Relaxed structures from a DFT study of Re on Ru's site at the prismatic ⟨a⟩ edge dislocation in Ru (P63/mmc)

They can include metastable forms and reference structures, such as a clean host or a free molecule. Learned potentials proposed many of the starting structures, and made any amorphous part.

The defect in the dipole's cell (ReRu647), relaxed in PBEsol with the first 424 atoms held:
648
Lattice="36.5623 0 0 1.2785 27.9945 0 0 0 8.4954" pbc="T T T"
Ru 33.139 1.44 0.001
Ru 16.396 1.511 0.001
Ru 13.59 1.647 0.001
Ru 35.95 1.571 0.001
Ru 2.203 1.706 0.001
Ru 5.069 1.844 0.001
Ru 10.767 1.772 0.001
Ru 7.897 1.909 0.001
Ru 20.654 3.629 0.001
Ru 28.887 3.576 0.001
Ru 17.89 3.741 0.001
Ru 31.65 3.666 0.001
Ru 34.426 3.784 0.001
Ru 0.657 3.914 0.001
Ru 15.121 3.865 0.001
Ru 12.313 3.998 0.001
Ru 3.474 4.056 0.001
Ru 9.509 4.143 0.001
Ru 6.395 4.243 0.001
Ru 22.066 5.915 0.001
Ru 24.777 5.869 0.001
Ru 27.488 5.876 0.001
Ru 30.207 5.932 0.001
Ru 19.352 6 0.001
Ru 32.933 6.026 0.001
Ru 16.627 6.112 0.001
Ru 35.669 6.143 0.001
Ru 13.882 6.231 0.001
Ru 1.887 6.271 0.001
Ru 4.671 6.44 0
Ru 8.126 6.424 0.002
Ru 11.076 6.373 0.001
Ru 23.445 8.224 0.001
Ru 26.122 8.202 0.002
Ru 28.802 8.229 0.001
Ru 20.774 8.295 0.001
Ru 31.477 8.304 0.001
Ru 18.115 8.397 0.001
Ru 34.137 8.417 0.001
Ru 15.479 8.521 0.001
Ru 36.764 8.554 0.001
Ru 2.775 8.739 0.001
Ru 12.884 8.674 0.001
Ru 5.314 8.927 0
Ru 10.343 8.872 0.001
Ru 7.816 8.973 0
Ru 24.787 10.545 0.002
Ru 27.44 10.544 0.001
Ru 22.142 10.601 0.001
Ru 30.089 10.6 0.002
Ru 19.509 10.702 0.001
Ru 32.725 10.705 0.001
Ru 16.89 10.828 0.001
Ru 35.343 10.842 0.001
Ru 1.378 11.002 0.001
Ru 14.286 10.968 0.001
Ru 11.699 11.111 0
Ru 3.963 11.15 0
Ru 9.12 11.232 0
Ru 6.54 11.268 0
Ru 18.256 13.143 0.001
Ru 33.964 13.14 0.001
Ru 15.657 13.281 0.001
Ru 36.562 13.297 0.001
Ru 2.6 13.446 0.001
Ru 13.059 13.422 0.001
Ru 10.453 13.534 0
Ru 5.211 13.555 0
Ru 7.834 13.588 0
Ru 17.01 15.596 0.001
Ru 35.2 15.591 0.001
Ru 1.245 15.732 0.001
Ru 14.404 15.726 0.001
Ru 3.868 15.844 0.001
Ru 11.784 15.834 0.001
Ru 6.508 15.903 0
Ru 9.151 15.898 0
Ru 15.769 18.034 0.001
Ru 36.43 18.025 0.001
Ru 2.503 18.141 0.001
Ru 13.133 18.141 0.001
Ru 5.159 18.216 0.001
Ru 7.822 18.243 0
Ru 10.483 18.217 0.001
Ru 1.092 20.422 0.001
Ru 14.523 20.439 0.001
Ru 3.776 20.514 0.001
Ru 11.845 20.524 0.001
Ru 6.469 20.566 0.001
Ru 9.158 20.57 0.001
Ru 2.343 22.786 0.001
Ru 13.249 22.813 0.001
Ru 5.077 22.868 0.001
Ru 7.804 22.904 0.001
Ru 10.526 22.884 0.001
Ru 37.432 25.022 0.001
Ru 3.651 25.136 0.001
Ru 14.694 25.067 0.001
Ru 6.417 25.216 0.001
Ru 9.171 25.229 0.001
Ru 11.925 25.176 0.001
Ru 35.924 27.229 0.001
Ru 16.175 27.292 0.001
Ru 2.173 27.36 0.001
Ru 13.38 27.418 0.001
Ru 4.981 27.483 0.001
Ru 10.567 27.534 0.001
Ru 7.786 27.562 0.001
Ru 14.957 0.839 2.125
Ru 34.579 0.771 2.125
Ru 0.827 0.902 2.125
Ru 3.659 1.037 2.125
Ru 12.157 0.965 2.125
Ru 6.496 1.134 2.125
Ru 9.307 1.102 2.125
Ru 19.245 2.928 2.125
Ru 30.288 2.863 2.125
Ru 16.472 3.05 2.125
Ru 33.07 2.978 2.125
Ru 35.86 3.106 2.125
Ru 2.108 3.243 2.125
Ru 13.678 3.187 2.125
Ru 10.872 3.315 2.124
Ru 4.968 3.399 2.125
Ru 7.934 3.515 2.124
Ru 23.413 5.112 2.125
Ru 26.134 5.093 2.125
Ru 28.861 5.13 2.125
Ru 20.689 5.183 2.125
Ru 31.595 5.213 2.125
Ru 17.957 5.288 2.125
Ru 34.339 5.323 2.125
Ru 0.541 5.446 2.125
Ru 15.217 5.404 2.125
Ru 12.43 5.527 2.125
Ru 3.346 5.568 2.125
Ru 6.318 5.638 2.125
Ru 9.603 5.611 2.124
Ru 24.779 7.427 2.125
Ru 27.469 7.432 2.125
Ru 22.092 7.472 2.125
Ru 30.161 7.484 2.125
Ru 19.414 7.556 2.125
Ru 32.845 7.577 2.125
Ru 16.748 7.666 2.125
Ru 35.508 7.695 2.125
Ru 1.57 7.84 2.125
Ru 14.112 7.795 2.125
Ru 4.108 8.04 2.125
Ru 6.596 8.019 2.122
Ru 11.534 7.96 2.124
Ru 9.025 8.075 2.125
Ru 23.453 9.779 2.125
Ru 26.115 9.755 2.125
Ru 28.778 9.782 2.125
Ru 20.803 9.855 2.125
Ru 31.433 9.858 2.125
Ru 18.169 9.961 2.125
Ru 34.069 9.974 2.125
Ru 15.552 10.085 2.125
Ru 36.681 10.11 2.125
Ru 12.957 10.219 2.124
Ru 2.706 10.267 2.124
Ru 5.28 10.43 2.124
Ru 10.38 10.374 2.124
Ru 7.823 10.495 2.124
Ru 19.533 12.269 2.125
Ru 32.691 12.267 2.125
Ru 16.926 12.399 2.125
Ru 35.298 12.409 2.125
Ru 14.328 12.541 2.125
Ru 1.331 12.571 2.125
Ru 3.927 12.704 2.124
Ru 11.735 12.678 2.124
Ru 6.529 12.803 2.124
Ru 9.135 12.777 2.124
Ru 15.679 14.852 2.125
Ru 36.534 14.86 2.125
Ru 2.579 14.997 2.124
Ru 13.073 14.981 2.124
Ru 5.198 15.096 2.124
Ru 7.83 15.126 2.124
Ru 10.457 15.081 2.124
Ru 1.212 17.295 2.125
Ru 14.427 17.294 2.125
Ru 3.847 17.399 2.124
Ru 11.796 17.395 2.124
Ru 6.497 17.454 2.124
Ru 9.149 17.451 2.124
Ru 36.362 19.583 2.125
Ru 2.46 19.695 2.125
Ru 13.163 19.7 2.124
Ru 5.136 19.769 2.124
Ru 7.815 19.795 2.124
Ru 10.493 19.772 2.124
Ru 1.005 21.973 2.125
Ru 14.585 21.995 2.125
Ru 3.73 22.066 2.125
Ru 6.45 22.121 2.124
Ru 9.16 22.127 2.124
Ru 11.872 22.081 2.124
Ru 2.289 24.333 2.125
Ru 5.052 24.422 2.124
Ru 10.537 24.442 2.125
Ru 13.284 24.367 2.125
Ru 7.796 24.463 2.124
Ru 14.748 26.611 2.125
Ru 37.363 26.559 2.125
Ru 3.606 26.682 2.125
Ru 11.949 26.733 2.125
Ru 6.4 26.777 2.125
Ru 9.174 26.795 2.124
Ru 33.139 1.44 4.249
Ru 16.396 1.511 4.249
Ru 13.59 1.647 4.249
Ru 35.95 1.571 4.249
Ru 2.203 1.706 4.249
Ru 5.069 1.844 4.248
Ru 10.767 1.772 4.249
Ru 7.897 1.909 4.248
Ru 20.654 3.629 4.249
Ru 28.887 3.576 4.249
Ru 17.89 3.741 4.249
Ru 31.65 3.666 4.249
Ru 34.426 3.784 4.249
Ru 0.657 3.914 4.249
Ru 15.121 3.864 4.249
Ru 12.313 3.998 4.249
Ru 3.474 4.056 4.248
Ru 9.509 4.143 4.249
Ru 6.395 4.243 4.249
Ru 22.066 5.915 4.249
Ru 24.777 5.869 4.249
Ru 27.488 5.876 4.249
Ru 30.207 5.932 4.249
Ru 19.352 6 4.249
Ru 32.933 6.026 4.249
Ru 16.627 6.112 4.249
Ru 35.669 6.143 4.249
Ru 13.882 6.231 4.248
Ru 1.887 6.271 4.248
Ru 4.671 6.439 4.248
Ru 8.126 6.424 4.25
Ru 11.076 6.373 4.249
Ru 23.445 8.224 4.249
Ru 26.122 8.202 4.249
Ru 28.802 8.229 4.249
Ru 20.774 8.295 4.249
Ru 31.477 8.304 4.249
Ru 18.115 8.397 4.249
Ru 34.137 8.417 4.249
Ru 15.479 8.521 4.249
Ru 36.764 8.554 4.249
Ru 2.775 8.739 4.248
Ru 12.884 8.674 4.248
Ru 5.314 8.927 4.248
Ru 10.343 8.872 4.249
Ru 7.816 8.973 4.247
Ru 24.787 10.545 4.249
Ru 27.44 10.544 4.249
Ru 22.142 10.601 4.249
Ru 30.089 10.6 4.249
Ru 19.509 10.702 4.249
Ru 32.725 10.705 4.249
Ru 16.89 10.828 4.249
Ru 35.343 10.842 4.249
Ru 1.378 11.002 4.248
Ru 14.286 10.968 4.249
Ru 11.699 11.111 4.248
Ru 3.963 11.15 4.248
Ru 9.12 11.232 4.248
Ru 6.54 11.268 4.248
Ru 18.256 13.143 4.249
Ru 33.964 13.14 4.249
Ru 15.657 13.281 4.249
Ru 36.562 13.297 4.249
Ru 2.6 13.446 4.248
Ru 13.059 13.422 4.248
Ru 10.453 13.534 4.248
Ru 5.211 13.555 4.248
Ru 7.834 13.588 4.248
Ru 17.01 15.596 4.249
Ru 35.2 15.591 4.249
Ru 1.245 15.732 4.248
Ru 14.404 15.726 4.248
Ru 3.868 15.844 4.248
Ru 11.784 15.834 4.248
Ru 6.508 15.903 4.248
Ru 9.151 15.898 4.248
Ru 15.769 18.034 4.249
Ru 36.43 18.025 4.249
Ru 2.503 18.141 4.248
Ru 13.133 18.141 4.248
Ru 5.159 18.216 4.248
Ru 7.822 18.243 4.248
Ru 10.483 18.217 4.248
Ru 1.092 20.422 4.249
Ru 14.523 20.439 4.248
Ru 3.776 20.514 4.248
Ru 11.845 20.524 4.248
Ru 6.469 20.566 4.248
Ru 9.158 20.57 4.248
Ru 2.343 22.786 4.249
Ru 13.249 22.813 4.248
Ru 5.077 22.868 4.248
Ru 7.804 22.904 4.248
Ru 10.526 22.884 4.248
Ru 37.432 25.022 4.249
Ru 3.651 25.136 4.249
Ru 14.694 25.067 4.249
Ru 6.417 25.216 4.248
Ru 9.171 25.229 4.248
Ru 11.925 25.176 4.248
Ru 35.924 27.229 4.249
Ru 16.175 27.292 4.249
Ru 2.173 27.36 4.249
Ru 13.38 27.418 4.249
Ru 4.981 27.483 4.249
Ru 10.567 27.534 4.248
Ru 7.786 27.562 4.248
Ru 14.957 0.839 6.372
Ru 34.579 0.771 6.373
Ru 0.827 0.902 6.372
Ru 3.659 1.037 6.372
Ru 12.157 0.965 6.373
Ru 6.496 1.134 6.372
Ru 9.307 1.102 6.372
Ru 19.245 2.928 6.373
Ru 30.288 2.863 6.373
Ru 16.472 3.05 6.373
Ru 33.07 2.978 6.373
Ru 35.86 3.106 6.372
Ru 2.108 3.243 6.372
Ru 13.678 3.187 6.373
Ru 10.872 3.315 6.372
Ru 4.968 3.399 6.372
Ru 7.934 3.515 6.372
Ru 23.413 5.112 6.373
Ru 26.134 5.093 6.373
Ru 28.861 5.13 6.373
Ru 20.689 5.183 6.373
Ru 31.595 5.213 6.373
Ru 17.957 5.288 6.373
Ru 34.339 5.323 6.372
Ru 0.541 5.446 6.372
Ru 15.217 5.404 6.373
Ru 12.43 5.527 6.373
Ru 3.346 5.568 6.373
Ru 6.318 5.638 6.373
Ru 9.602 5.611 6.372
Ru 24.779 7.427 6.373
Ru 27.469 7.432 6.373
Ru 22.092 7.472 6.373
Ru 30.161 7.484 6.373
Ru 19.414 7.556 6.373
Ru 32.845 7.577 6.372
Ru 16.748 7.666 6.373
Ru 35.508 7.695 6.373
Ru 1.57 7.84 6.373
Ru 14.112 7.795 6.372
Ru 4.108 8.04 6.372
Ru 6.596 8.019 6.37
Ru 11.534 7.96 6.372
Ru 9.025 8.075 6.372
Ru 23.453 9.779 6.373
Ru 26.115 9.755 6.373
Ru 28.778 9.782 6.373
Ru 20.803 9.855 6.373
Ru 31.433 9.858 6.373
Ru 18.169 9.961 6.373
Ru 34.069 9.974 6.373
Ru 15.552 10.085 6.372
Ru 36.681 10.11 6.372
Ru 12.957 10.219 6.372
Ru 2.706 10.267 6.372
Ru 5.28 10.43 6.371
Ru 10.38 10.374 6.372
Ru 7.823 10.495 6.371
Ru 19.533 12.269 6.373
Ru 32.691 12.267 6.373
Ru 16.926 12.399 6.372
Ru 35.298 12.409 6.372
Ru 14.328 12.541 6.372
Ru 1.331 12.571 6.372
Ru 3.927 12.704 6.372
Ru 11.735 12.678 6.372
Ru 6.529 12.803 6.371
Ru 9.135 12.777 6.371
Ru 15.679 14.852 6.372
Ru 36.534 14.86 6.372
Ru 2.579 14.997 6.372
Ru 13.073 14.981 6.372
Ru 5.198 15.096 6.371
Ru 7.83 15.126 6.372
Ru 10.457 15.081 6.371
Ru 1.212 17.295 6.372
Ru 14.427 17.294 6.372
Ru 3.847 17.399 6.372
Ru 11.796 17.395 6.372
Ru 6.497 17.454 6.372
Ru 9.149 17.451 6.372
Ru 36.362 19.583 6.372
Ru 2.46 19.695 6.372
Ru 13.163 19.7 6.372
Ru 5.136 19.769 6.372
Ru 7.815 19.795 6.372
Ru 10.493 19.772 6.372
Ru 1.005 21.973 6.372
Ru 14.585 21.995 6.372
Ru 3.73 22.066 6.372
Ru 6.45 22.121 6.372
Ru 9.16 22.127 6.372
Ru 11.872 22.081 6.372
Ru 2.289 24.333 6.372
Ru 5.052 24.422 6.372
Ru 10.537 24.442 6.372
Ru 13.284 24.367 6.372
Ru 7.796 24.463 6.372
Ru 14.748 26.611 6.372
Ru 37.363 26.559 6.372
Ru 3.606 26.682 6.372
Ru 11.949 26.733 6.372
Ru 6.4 26.777 6.372
Ru 9.174 26.795 6.372
Ru 24.764 1.209 0.001
Ru 27.542 1.227 0.002
Ru 21.985 1.27 0.002
Ru 30.331 1.314 0.001
Ru 19.191 1.384 0.001
Ru 26.142 3.536 0.001
Ru 23.4 3.556 0.001
Ru 23.479 12.915 0.001
Ru 26.106 12.87 0.002
Ru 28.739 12.901 0.001
Ru 20.864 13.015 0.001
Ru 31.357 13.001 0.001
Ru 24.803 15.219 0.002
Ru 27.408 15.192 0.003
Ru 22.202 15.316 0.001
Ru 30.011 15.29 0.002
Ru 32.606 15.427 0.001
Ru 19.609 15.453 0.001
Ru 26.116 17.506 0
Ru 23.558 17.617 0
Ru 28.66 17.56 0.002
Ru 31.232 17.729 0.002
Ru 20.982 17.777 0.001
Ru 18.386 17.91 0.001
Ru 33.818 17.889 0.001
Ru 24.914 19.915 0.009
Ru 22.406 20.034 0.001
Ru 29.832 19.959 0.001
Ru 19.827 20.199 0.001
Ru 32.368 20.155 0
Ru 17.191 20.329 0.001
Ru 34.991 20.304 0.001
Ru 30.573 22.429 0
Ru 21.518 22.467 0.001
Ru 18.728 22.592 0.002
Ru 33.387 22.552 0.001
Ru 15.983 22.706 0.001
Ru 36.158 22.676 0.001
Ru 25.995 24.535 0.005
Ru 28.947 24.588 0.001
Ru 23.079 24.677 0
Ru 20.267 24.807 0.001
Ru 31.82 24.752 0.001
Ru 17.47 24.944 0.001
Ru 34.637 24.891 0.001
Ru 24.621 26.911 0
Ru 27.446 26.878 0
Ru 21.783 27.031 0.002
Ru 30.277 26.96 0.003
Ru 33.109 27.094 0.001
Ru 18.982 27.155 0.001
Ru 26.156 0.444 2.125
Ru 23.365 0.473 2.125
Ru 28.955 0.515 2.125
Ru 20.56 0.579 2.125
Ru 31.765 0.637 2.125
Ru 17.763 0.703 2.125
Ru 22.013 2.825 2.125
Ru 24.768 2.772 2.125
Ru 27.524 2.786 2.125
Ru 24.786 12.098 2.125
Ru 27.43 12.094 2.125
Ru 22.152 12.162 2.125
Ru 30.069 12.154 2.125
Ru 26.103 14.408 2.126
Ru 28.727 14.441 2.126
Ru 23.484 14.461 2.125
Ru 20.877 14.572 2.125
Ru 31.338 14.55 2.125
Ru 18.279 14.714 2.125
Ru 33.937 14.701 2.125
Ru 27.399 16.728 2.126
Ru 24.818 16.764 2.125
Ru 29.976 16.843 2.126
Ru 22.239 16.881 2.125
Ru 19.652 17.029 2.125
Ru 32.559 16.997 2.125
Ru 17.048 17.166 2.125
Ru 35.156 17.156 2.125
Ru 26.128 19.019 2.126
Ru 23.592 19.115 2.125
Ru 28.628 19.062 2.126
Ru 21.055 19.32 2.125
Ru 31.166 19.253 2.125
Ru 33.736 19.444 2.125
Ru 18.459 19.472 2.125
Ru 15.823 19.598 2.125
Ru 22.901 21.63 2.125
Ru 25.805 21.558 2.124
Ru 29.203 21.57 2.125
Ru 32.037 21.723 2.125
Ru 20.063 21.762 2.125
Ru 17.316 21.884 2.125
Ru 34.823 21.857 2.125
Ru 27.488 23.774 2.124
Ru 24.463 23.867 2.125
Ru 30.457 23.933 2.125
Ru 21.631 23.991 2.125
Ru 18.825 24.131 2.125
Ru 33.272 24.083 2.125
Ru 36.073 24.215 2.125
Ru 16.05 24.253 2.125
Ru 26.036 26.12 2.125
Ru 23.171 26.226 2.125
Ru 28.867 26.155 2.125
Ru 20.354 26.347 2.125
Ru 31.728 26.29 2.125
Ru 34.55 26.426 2.125
Ru 17.544 26.483 2.125
Ru 24.764 1.209 4.249
Ru 27.542 1.227 4.248
Ru 21.985 1.27 4.248
Ru 30.331 1.314 4.249
Ru 19.191 1.384 4.249
Ru 26.142 3.536 4.249
Ru 23.4 3.557 4.249
Ru 23.479 12.915 4.25
Ru 26.106 12.87 4.249
Ru 28.739 12.901 4.25
Ru 20.864 13.015 4.249
Ru 31.357 13.001 4.249
Ru 24.803 15.218 4.249
Ru 27.408 15.192 4.249
Ru 22.202 15.316 4.249
Ru 30.011 15.29 4.249
Ru 32.606 15.427 4.249
Ru 19.609 15.453 4.249
Ru 28.66 17.56 4.25
Ru 31.232 17.729 4.249
Ru 20.982 17.777 4.25
Ru 18.386 17.91 4.249
Ru 33.818 17.889 4.249
Ru 24.914 19.915 4.24
Ru 29.832 19.959 4.249
Ru 19.827 20.199 4.249
Ru 32.368 20.155 4.249
Ru 17.191 20.329 4.248
Ru 34.991 20.304 4.249
Ru 27.531 22.386 4.249
Ru 30.573 22.429 4.249
Ru 21.519 22.467 4.249
Ru 18.728 22.592 4.248
Ru 33.387 22.552 4.249
Ru 15.984 22.706 4.249
Ru 36.158 22.676 4.249
Ru 25.995 24.535 4.246
Ru 28.947 24.588 4.249
Ru 20.267 24.807 4.248
Ru 31.821 24.752 4.249
Ru 17.47 24.943 4.249
Ru 34.637 24.891 4.249
Ru 24.621 26.911 4.25
Ru 27.446 26.878 4.25
Ru 21.782 27.031 4.248
Ru 30.276 26.96 4.247
Ru 33.109 27.094 4.249
Ru 18.982 27.155 4.249
Ru 26.117 17.505 4.252
Ru 23.558 17.617 4.251
Ru 22.407 20.034 4.25
Ru 27.353 19.979 4.26
Ru 24.393 22.4 4.258
Ru 23.079 24.677 4.251
Ru 26.155 0.446 6.373
Ru 23.366 0.474 6.373
Ru 28.954 0.513 6.373
Ru 20.561 0.577 6.373
Ru 31.765 0.637 6.373
Ru 17.763 0.703 6.372
Ru 22.012 2.825 6.373
Ru 24.768 2.772 6.373
Ru 27.524 2.786 6.373
Ru 24.786 12.098 6.373
Ru 27.43 12.094 6.373
Ru 22.152 12.162 6.373
Ru 30.069 12.153 6.373
Ru 26.103 14.407 6.373
Ru 28.726 14.442 6.373
Ru 23.485 14.462 6.373
Ru 20.878 14.573 6.373
Ru 31.337 14.55 6.373
Ru 18.279 14.714 6.373
Ru 33.937 14.701 6.373
Ru 27.4 16.725 6.374
Ru 24.818 16.76 6.373
Ru 29.976 16.844 6.373
Ru 22.239 16.883 6.373
Ru 19.652 17.028 6.373
Ru 32.559 16.996 6.373
Ru 17.048 17.167 6.373
Ru 35.156 17.156 6.373
Ru 26.121 19.023 6.373
Ru 23.598 19.122 6.373
Ru 28.63 19.06 6.373
Ru 21.057 19.323 6.373
Ru 31.167 19.253 6.373
Ru 33.737 19.443 6.373
Ru 18.46 19.472 6.373
Ru 15.823 19.599 6.372
Ru 22.888 21.625 6.373
Re 25.849 21.581 6.372
Ru 29.197 21.571 6.373
Ru 32.039 21.722 6.373
Ru 20.059 21.763 6.373
Ru 17.317 21.884 6.373
Ru 34.823 21.857 6.373
Ru 27.492 23.772 6.372
Ru 24.472 23.865 6.372
Ru 30.454 23.934 6.373
Ru 21.631 23.993 6.372
Ru 18.824 24.131 6.372
Ru 33.273 24.083 6.373
Ru 36.072 24.215 6.373
Ru 16.05 24.254 6.373
Ru 26.037 26.119 6.373
Ru 23.167 26.231 6.372
Ru 28.874 26.162 6.373
Ru 20.353 26.348 6.373
Ru 31.727 26.29 6.373
Ru 34.55 26.426 6.373
Ru 17.544 26.483 6.373
Ru 27.352 19.979 8.49
Ru 24.394 22.4 8.489
Ru 27.532 22.385 8.494
